Relaxed structures from a DFT study of the reaction SiMe3(NMe2) → SiMe3* + NMe2* (dissociative adsorption) on bare monoclinic HfO2(-111)

They can include metastable forms and reference structures, such as a clean host or a free molecule. Learned potentials proposed many of the starting structures, and made any amorphous part.

A slab (C5H15Hf36NO72Si), relaxed in r2SCAN+rVV10 with the first 36 atoms held:
130
Lattice="11.8704 0 0 -4.9449 11.0328 0 0 0 27.5" pbc="T T F"
O 7.924 3.174 6
O 2.319 6.852 6
O -3.286 10.529 6
O 10.59 0.416 6.448
O 4.985 4.093 6.448
O -0.62 7.771 6.448
O 4.385 0.5 6.553
O -1.22 4.177 6.553
O 5.045 7.855 6.553
O 8.164 0.628 6.949
Hf 9.442 2.306 6.904
O 2.559 4.306 6.949
Hf 3.837 5.984 6.904
O -3.046 7.983 6.949
Hf -1.768 9.662 6.904
O 1.771 1.988 7.136
O 8.036 5.665 7.136
O 2.431 9.343 7.136
Hf 3.79 2.556 7.16
Hf -1.815 6.234 7.16
Hf 4.451 9.911 7.16
Hf 6.25 0.095 7.445
Hf 0.579 0.316 7.425
Hf 0.645 3.773 7.445
Hf 6.844 3.994 7.425
Hf 6.91 7.45 7.445
Hf 1.239 7.671 7.425
O 5.826 2.098 7.943
O 0.221 5.776 7.943
O 6.486 9.454 7.943
O -0.571 2.208 8.154
O 5.695 5.886 8.154
O 0.09 9.564 8.154
O 8.513 3.06 8.492
O 2.908 6.738 8.492
O -2.697 10.416 8.492
O 3.739 2.889 9.13
O -1.874 6.585 9.131
O 4.397 10.252 9.129
O 6.637 0.178 9.502
O 1.035 3.861 9.492
O 7.303 7.535 9.501
O 0.218 0.263 9.732
O 6.495 3.944 9.734
O 0.892 7.632 9.738
Hf 5.487 2.017 10.03
Hf -0.123 5.708 10.014
Hf 6.167 9.374 10.044
O 4.213 0.428 10.218
O -1.396 4.11 10.169
O 4.879 7.782 10.178
Hf -0.285 2.245 10.264
Hf 5.986 5.921 10.274
Hf 0.358 9.616 10.318
Hf 8.54 3.548 10.5
Hf 2.942 7.207 10.474
Hf -2.693 10.872 10.506
O 9.648 1.672 10.591
O 4.044 5.348 10.577
O -1.564 9.029 10.574
Hf 8.381 0.088 10.728
Hf 2.769 3.757 10.731
Hf -2.854 7.461 10.778
O 1.76 1.836 11.033
O 8.029 5.521 11.054
O 2.422 9.187 11.059
O 7.218 1.919 11.278
O 1.625 5.607 11.266
O -3.983 9.287 11.293
O 4.529 2.885 11.638
O -1.093 6.549 11.614
O 5.14 10.196 11.633
O -0.247 2.784 12.251
O 6.015 6.42 12.284
O 0.436 10.09 12.358
O 8.818 3.569 12.615
O 3.244 7.271 12.594
O -2.351 10.948 12.623
O 8.034 0 12.829
O 2.446 3.69 12.811
O -3.199 7.358 12.869
Hf 2.13 9.085 13.225
Hf 1.398 1.802 13.294
Hf 7.588 1.993 13.326
Hf 7.704 5.466 13.341
Hf 2.04 5.681 13.318
O 0.176 0.157 13.424
Hf -3.541 9.398 13.5
Hf 4.485 3.227 13.6
O 6.488 3.79 13.63
Hf -1.085 6.856 13.561
Hf 5.136 10.597 13.587
O 0.957 7.461 13.677
O 0.143 5.129 13.824
O 5.692 1.446 13.908
Hf -1.195 3.478 13.852
Hf 5.115 7.168 13.877
O -1.429 8.83 13.856
O 6.366 8.877 13.922
Hf -0.706 10.829 13.937
O 9.47 1.608 14.211
O 3.891 5.295 14.218
O 3.264 1.726 14.286
O -2.315 5.337 14.327
O 3.907 9.034 14.313
O 0.317 2.593 14.744
O 6.616 6.284 14.782
O 1.071 9.955 14.904
N -2.718 10.242 15.419
H -3.403 8.153 15.52
H 1.696 1.201 15.93
C -2.817 8.921 16.081
C 1.555 0.187 16.285
H -1.843 8.462 16.275
H 0.471 0.014 16.356
H 8.054 0.768 16.407
Si 1.435 9.942 16.522
H 2.371 7.653 16.578
H 3.899 10.23 16.584
H 0.633 7.616 16.887
C 3.038 10.825 16.894
H 4.846 0.81 17.003
H -3.362 9.005 17.023
C 1.554 8.168 17.092
H 1.962 0.144 17.303
H -0.896 10.304 17.332
C 0.053 10.835 17.405
H 3.121 10.997 17.971
H 1.75 8.103 18.165
H 0.289 10.948 18.466
